Relaxed structures: Pmmn Cu3Sn(100) on Fm-3m Cu(110)

3 cells of Cu3Sn(100) on 9 of Cu(110), with [01-1] along [1-10]; the film is strained by +4.9% and −0.8% in the plane and −1.6% along its normal. The learned potential PET-MAD placed the film on the substrate, for up to three pairs of terminations. DFT then relaxed up to 6 Å on each side of the interface, with the rest of the substrate held and the rest of the film rigid, and the same atoms of each slab alone.

The interface (144 Cu and 18 Sn atoms), relaxed in r2SCAN+rVV10:
162
Lattice="-7.5718 0 0 -2.5239 -10.7081 0 0 0 38.4" pbc="T T F"
Cu -8.83 -8.925 7.38
Cu -6.306 -8.925 7.38
Cu -3.782 -8.925 7.38
Cu -8.83 -5.356 7.38
Cu -6.306 -5.356 7.38
Cu -3.782 -5.356 7.38
Cu -6.306 -1.787 7.38
Cu -3.782 -1.787 7.38
Cu -1.258 -1.787 7.38
Cu -7.568 -7.141 8.515
Cu -5.044 -7.141 8.515
Cu -2.52 -7.141 8.515
Cu -7.568 -3.571 8.515
Cu -5.044 -3.571 8.515
Cu -2.52 -3.571 8.515
Cu -7.568 -0.002 8.515
Cu -5.044 -0.002 8.515
Cu -2.52 -0.002 8.515
Cu -8.829 -8.923 9.812
Cu -6.305 -8.923 9.812
Cu -3.781 -8.923 9.812
Cu -8.829 -5.354 9.812
Cu -6.305 -5.354 9.812
Cu -3.781 -5.354 9.812
Cu -6.305 -1.784 9.812
Cu -3.781 -1.784 9.812
Cu -1.257 -1.784 9.812
Cu -7.57 -7.139 11.047
Cu -5.046 -7.139 11.047
Cu -2.523 -7.139 11.047
Cu -7.57 -3.57 11.047
Cu -5.046 -3.57 11.047
Cu -2.523 -3.57 11.047
Cu -7.57 0 11.047
Cu -5.046 0 11.047
Cu -2.523 0 11.047
Cu -8.834 -8.924 12.286
Cu -6.31 -8.924 12.286
Cu -3.786 -8.924 12.286
Cu -6.31 -5.354 12.286
Cu -3.786 -5.354 12.286
Cu -1.262 -5.354 12.286
Cu -6.31 -1.785 12.286
Cu -3.786 -1.785 12.286
Cu -1.262 -1.785 12.286
Cu -5.048 -10.706 13.541
Cu -7.572 -7.136 13.539
Cu -2.525 -7.139 13.546
Cu -7.569 -3.571 13.543
Cu -2.529 -3.573 13.548
Cu -5.05 -0.001 13.545
Cu -2.526 -10.706 13.554
Cu -5.047 -7.138 13.556
Cu -5.049 -3.568 13.551
Cu -8.833 -8.927 14.804
Cu -6.314 -8.92 14.801
Cu -3.784 -8.916 14.806
Cu -6.303 -5.36 14.805
Cu -3.791 -5.357 14.822
Cu -1.265 -5.346 14.785
Cu -6.317 -1.784 14.802
Cu -3.788 -1.786 14.796
Cu -1.266 -1.788 14.804
Cu -5.042 -10.698 16.025
Cu -7.572 -7.123 16.025
Cu -2.521 -7.128 16.05
Cu -7.566 -3.581 16.044
Cu -2.531 -10.698 16.073
Cu -5.055 -7.152 16.086
Cu -5.048 -3.57 16.058
Cu -2.534 -3.565 16.058
Cu -5.055 -0.016 16.054
Cu -8.827 -8.915 17.317
Cu -6.345 -8.947 17.311
Cu -3.772 -8.889 17.331
Cu -1.303 -5.327 17.284
Cu -6.31 -1.777 17.314
Cu -3.754 -1.774 17.312
Cu -1.222 -1.791 17.326
Cu -6.295 -5.363 17.351
Cu -3.819 -5.372 17.372
Cu -7.647 -7.077 18.443
Cu -2.381 -0.005 18.439
Cu -7.569 -3.607 18.504
Cu -5.017 -3.544 18.513
Cu -2.526 -3.546 18.539
Cu -9.997 -10.629 18.588
Cu -5.181 -7.226 18.603
Cu -2.594 -7.138 18.553
Cu -5.018 -0.04 18.565
Cu -8.688 -8.767 19.921
Cu -3.606 -8.805 20.019
Cu -3.49 -1.593 19.957
Sn -1.487 -5.497 20.238
Sn -6.226 -1.87 20.205
Cu -6.271 -4.734 20.286
Sn -6.079 -9.562 20.359
Cu -4.134 -6.319 20.491
Cu -1.188 -2.887 20.498
Cu -3.85 -3.907 20.613
Cu -1.167 -0.498 20.567
Cu -6.864 -7.122 20.657
Sn -9.619 -9.716 22.281
Cu -8.823 -7.035 22.429
Cu -5.488 -3.292 22.437
Cu -4.796 -0.648 22.382
Cu -3.822 -7.781 22.495
Cu -3.161 -5.275 22.543
Cu -7.96 -4.215 22.482
Sn -2.733 -2.44 22.541
Cu -7.614 -1.66 22.506
Cu -4.849 -10.418 22.571
Cu -6.99 -8.757 22.594
Sn -5.855 -5.98 22.652
Cu -2.27 -8.132 24.529
Cu -7.815 -9.903 24.581
Cu -7.389 -7.368 24.605
Cu -4.193 -6.357 24.64
Sn -1.634 -5.387 24.641
Cu -6.558 -4.423 24.617
Cu -4.017 -3.822 24.553
Cu -0.997 -2.734 24.599
Sn -5.939 -1.797 24.627
Cu -3.258 -0.876 24.616
Cu -0.696 -0.205 24.552
Sn -5.107 -8.902 24.656
Cu -4.651 -10.548 26.713
Sn -9.469 -9.674 26.658
Cu -6.831 -8.748 26.71
Cu -3.826 -7.7 26.729
Cu -8.858 -6.978 26.713
Sn -6.103 -6.104 26.658
Cu -3.466 -5.178 26.71
Cu -8.032 -4.131 26.729
Cu -5.492 -3.409 26.713
Sn -2.738 -2.535 26.658
Cu -7.673 -1.609 26.71
Cu -4.667 -0.561 26.729
Cu -7.851 -9.831 28.794
Sn -5.135 -8.953 28.817
Cu -2.323 -8.158 28.786
Cu -7.313 -7.254 28.771
Cu -4.486 -6.261 28.794
Sn -1.77 -5.384 28.817
Cu -6.529 -4.589 28.786
Cu -3.948 -3.684 28.771
Cu -1.121 -2.692 28.794
Sn -5.976 -1.814 28.817
Cu -3.164 -1.02 28.786
Cu -0.583 -0.115 28.771
Cu -4.609 -10.619 30.796
Cu -6.871 -8.726 30.826
Cu -3.78 -7.702 30.794
Cu -8.815 -7.05 30.796
Cu -3.505 -5.156 30.826
Cu -7.986 -4.132 30.794
Cu -5.45 -3.48 30.796
Cu -7.712 -1.587 30.826
Cu -4.621 -0.563 30.794
Sn -9.466 -9.695 31.128
Sn -6.101 -6.125 31.128
Sn -2.736 -2.556 31.128

The strained slab of Pmmn Cu3Sn(100) alone (54 Cu and 18 Sn atoms), relaxed in r2SCAN+rVV10:
72
Lattice="-7.5718 0 0 -2.5239 -10.7081 0 0 0 24" pbc="T T F"
Sn -5.072 -8.929 6.535
Sn -1.709 -5.36 6.536
Sn -5.913 -1.791 6.536
Cu -7.689 -9.873 6.831
Cu -2.373 -8.02 6.841
Cu -7.412 -7.355 6.843
Cu -4.322 -6.309 6.83
Cu -6.583 -4.456 6.84
Cu -4.056 -3.795 6.844
Cu -0.947 -2.737 6.832
Cu -3.217 -0.872 6.842
Cu -0.682 -0.218 6.842
Sn -9.445 -9.663 8.835
Cu -6.698 -8.78 8.849
Cu -8.89 -6.909 8.849
Sn -6.08 -6.095 8.835
Cu -3.335 -5.21 8.849
Cu -5.529 -3.339 8.849
Sn -2.716 -2.526 8.828
Cu -4.68 -10.479 8.851
Cu -3.891 -7.776 8.879
Cu -8.098 -4.206 8.879
Cu -7.543 -1.637 8.851
Cu -4.733 -0.637 8.879
Cu -7.706 -9.881 10.939
Cu -2.344 -8.054 10.94
Cu -7.398 -7.374 10.92
Cu -4.342 -6.31 10.939
Cu -6.551 -4.484 10.94
Cu -4.031 -3.802 10.919
Cu -0.981 -2.74 10.937
Cu -3.183 -0.918 10.938
Cu -0.666 -0.234 10.922
Sn -5.078 -8.945 11.003
Sn -1.712 -5.376 11.002
Sn -5.92 -1.806 11.002
Sn -9.456 -9.686 13.001
Sn -6.09 -6.116 13.001
Sn -2.725 -2.547 13.001
Cu -4.638 -10.56 13.056
Cu -6.819 -8.76 13.053
Cu -3.813 -7.712 13.072
Cu -8.845 -6.99 13.056
Cu -3.453 -5.19 13.053
Cu -8.019 -4.143 13.072
Cu -5.479 -3.421 13.056
Cu -7.66 -1.621 13.053
Cu -4.654 -0.573 13.072
Cu -7.838 -9.843 15.137
Cu -2.31 -8.17 15.129
Cu -7.3 -7.266 15.114
Cu -4.473 -6.274 15.137
Cu -6.516 -4.601 15.129
Cu -3.935 -3.696 15.114
Cu -1.108 -2.704 15.137
Cu -3.151 -1.032 15.129
Cu -0.57 -0.127 15.114
Sn -5.122 -8.965 15.16
Sn -1.757 -5.396 15.16
Sn -5.963 -1.826 15.16
Cu -4.596 -10.631 17.139
Cu -3.767 -7.714 17.137
Cu -8.803 -7.062 17.139
Cu -7.973 -4.144 17.137
Cu -5.437 -3.492 17.139
Cu -4.608 -0.575 17.137
Cu -6.858 -8.738 17.169
Cu -3.492 -5.168 17.169
Cu -7.699 -1.599 17.169
Sn -9.453 -9.707 17.471
Sn -6.088 -6.137 17.471
Sn -2.723 -2.568 17.471
